Relaxed structures: FeCo2Sb

Biaxial strain was applied to FeCo2Sb in the (001) plane. Positive strain is tensile. The atoms and the rest of the lattice relaxed, so that the only stress is the imposed one.

FeCo2Sb (I4/mmm), -0.5% biaxial strain in the (001) plane, spin-polarized, relaxed in PBEsol:
{"group": "I4/mmm", "cell": {"a": 3.873, "c": 6.718}, "sites": [["Co", "4d", 0, 0.5, 0.25], ["Fe", "2a", 0, 0, 0], ["Sb", "2b", 0, 0, 0.5]]}

FeCo2Sb (I4/mmm), -1% biaxial strain in the (001) plane, spin-polarized, relaxed in PBEsol:
{"group": "I4/mmm", "cell": {"a": 3.853, "c": 6.762}, "sites": [["Co", "4d", 0, 0.5, 0.25], ["Fe", "2a", 0, 0, 0], ["Sb", "2b", 0, 0, 0.5]]}

FeCo2Sb (I4/mmm), -1.5% biaxial strain in the (001) plane, spin-polarized, relaxed in PBEsol:
{"group": "I4/mmm", "cell": {"a": 3.834, "c": 6.808}, "sites": [["Co", "4d", 0, 0.5, 0.25], ["Fe", "2a", 0, 0, 0], ["Sb", "2b", 0, 0, 0.5]]}

FeCo2Sb (I4/mmm), -1.5% biaxial strain in the (001) plane, other dimensions held, spin-polarized, relaxed in PBEsol:
{"group": "I4/mmm", "cell": {"a": 3.834, "c": 6.674}, "sites": [["Co", "4d", 0, 0.5, 0.25], ["Fe", "2a", 0, 0, 0], ["Sb", "2b", 0, 0, 0.5]]}
